Computed properties of RuPd2Au6 (Immm)

This crystal was modelled from RuPt8 (I4/mmm; itself a constructed crystal) by replacing 25% of the Pt by Pd in an ordered pattern, then replacing Pt by Au.

r2SCAN: meta-GGA DFT (VASP), gave the structure
PBEsol: plane-wave DFT (VASP), relaxed for itself
PET-OMat-S: machine-learned potential, relaxed for itself
GAM: plane-wave DFT (VASP), at the r2SCAN geometry

Computing times, on virtual CPUs of a shared Intel Xeon server
Method | k-points | One run
r2SCAN (VASP) | 8×8×8 | not given
r2SCAN (GPAW) | 8×8×8 | 32 min on 8 CPUs
PBEsol (VASP) | 8×8×8 | not given
GAM (VASP) | 8×8×8 | not given
PET-OMat-S | n/a | under 1 s on 1 CPU
PBEsol+DMFT (w2dynamics) | 10×10×10 | not given
One run is the wall time to compute the 9-atom cell from scratch, at fixed geometry with those k-points, plus any analysis of its bands, orbitals and charges, which differs between methods. DMFT's k-points and times are for primitive cells, which can have fewer atoms, and one run covers its bands and all the iterations of its loop.

r2SCAN tends to overstate a metal's moments. GAM is a nonseparable gradient functional of the Minnesota family, made for molecules, including those with transition metals. The density of states is a broadened average over interpolated bands, and can be 20% or more from the value at the Fermi level itself. The spins were started parallel, and another order may lie lower.

Orthorhombic, Immm (No. 71), with a = 4.047 Å, b = 8.610 Å, c = 8.625 Å
Ru 2a (0, 0, 0)
Au 8l (0, 0.335, 0.335), 4i (0, 0, 0.336)
Pd 4g (0, 0.328, 0)

Formation energy (eV/atom): r2SCAN gives 0.091, PBEsol gives 0.124, PET-OMat-S gives 0.098
Spin moment per atom (μB): r2SCAN gives 0.31, PBEsol gives 0.23, GAM gives 0.30
Volume per atom (Å³): r2SCAN gives 16.70, PBEsol gives 16.07, PET-OMat-S gives 16.91
Bulk modulus (GPa): PET-OMat-S gives 147
Density of states at E_F (states/eV per atom): r2SCAN gives 0.63, PBEsol gives 0.88, GAM gives 0.80

It has no band gap in r2SCAN, and the states at the Fermi level are mainly Ru d, Au d and Pd d. Dynamical mean-field theory (PBEsol+DMFT in w2dynamics; U = 5.1 eV and J = 0.7 eV on Pd d; U = 4.7 eV and J = 0.62 eV on Ru d) describes the paramagnet at 600 K. Such results depend on U and J. The paramagnet is a metal whose quasiparticles are damped, so its mass enhancement is rough. It has a mass enhancement of 2.2 and unscreened d moments of up to 1.5 μB.

At 0 K, PET-OMat-S finds no imaginary vibration in a supercell of 72 atoms. In r2SCAN it is unstable against its elements.